Relaxed structures: R-3m Sb2Te3(0001) on Fm-3m SrS(100)

6 cells of Sb2Te3(0001) on 5 of SrS(100), with [1-210] along [011]; the film is strained by −0.5% and −4.3% in the plane and +2.6% along its normal. The learned potential PET-MAD placed the film on the substrate, for up to three pairs of terminations. DFT then relaxed up to 6 Å on each side of the interface, with the rest of the substrate held and the rest of the film rigid, and the same atoms of each slab alone.

The strained slab of R-3m Sb2Te3(0001) alone (36 Sb and 54 Te atoms), relaxed in r2SCAN+rVV10:
90
Lattice="4.2603 0 0 0 21.3013 0 0 0 43.2" pbc="T T F"
Te 3.328 2.818 7.206
Te 1.201 6.364 7.209
Te 3.329 9.916 7.208
Te 1.2 13.47 7.207
Te 3.33 17.019 7.205
Te 1.2 20.571 7.204
Sb 3.332 0.422 8.94
Sb 1.2 3.97 8.942
Sb 3.332 7.52 8.941
Sb 1.2 11.074 8.941
Sb 3.332 14.625 8.94
Sb 1.202 18.174 8.939
Te 1.199 1.56 10.961
Te 3.329 5.111 10.961
Te 1.199 8.663 10.959
Te 3.328 12.214 10.96
Te 1.199 15.764 10.961
Te 3.33 19.312 10.959
Sb 3.331 2.692 12.978
Sb 1.201 6.242 12.978
Sb 3.331 9.792 12.978
Sb 1.201 13.343 12.978
Sb 3.331 16.893 12.978
Sb 1.201 20.443 12.978
Te 3.328 0.307 14.723
Te 1.197 3.857 14.723
Te 3.328 7.407 14.723
Te 1.197 10.957 14.723
Te 3.328 14.508 14.723
Te 1.197 18.058 14.723
Te 1.198 1.568 17.834
Te 3.328 5.118 17.834
Te 1.198 8.668 17.834
Te 3.328 12.218 17.834
Te 1.198 15.768 17.834
Te 3.328 19.319 17.834
Sb 3.33 2.727 19.575
Sb 1.2 6.277 19.575
Sb 3.33 9.827 19.575
Sb 1.2 13.377 19.575
Sb 3.33 16.928 19.575
Sb 1.2 20.478 19.575
Te 3.328 0.344 21.6
Te 1.198 3.894 21.6
Te 3.328 7.444 21.6
Te 1.198 10.994 21.6
Te 3.328 14.544 21.6
Te 1.198 18.095 21.6
Sb 1.201 1.508 23.626
Sb 3.331 5.059 23.626
Sb 1.201 8.609 23.626
Sb 3.331 12.159 23.626
Sb 1.201 15.709 23.626
Sb 3.331 19.26 23.626
Te 3.328 2.673 25.371
Te 1.197 6.224 25.371
Te 3.328 9.774 25.371
Te 1.197 13.324 25.371
Te 3.328 16.874 25.371
Te 1.197 20.424 25.371
Te 3.328 0.384 28.482
Te 1.198 3.934 28.482
Te 3.328 7.485 28.482
Te 1.198 11.035 28.482
Te 3.328 14.585 28.482
Te 1.198 18.135 28.482
Sb 1.2 1.544 30.223
Sb 3.33 5.094 30.223
Sb 1.2 8.644 30.223
Sb 3.33 12.194 30.223
Sb 1.2 15.744 30.223
Sb 3.33 19.295 30.223
Te 3.329 2.687 32.236
Te 1.199 6.237 32.236
Te 3.329 9.787 32.236
Te 1.199 13.338 32.236
Te 3.329 16.888 32.236
Te 1.199 20.438 32.236
Sb 3.335 0.278 34.259
Sb 1.205 3.829 34.259
Sb 3.335 7.379 34.259
Sb 1.205 10.929 34.259
Sb 3.335 14.479 34.259
Sb 1.205 18.029 34.259
Te 1.201 1.429 35.996
Te 3.332 4.979 35.996
Te 1.201 8.529 35.996
Te 3.332 12.079 35.996
Te 1.201 15.63 35.996
Te 3.332 19.18 35.996
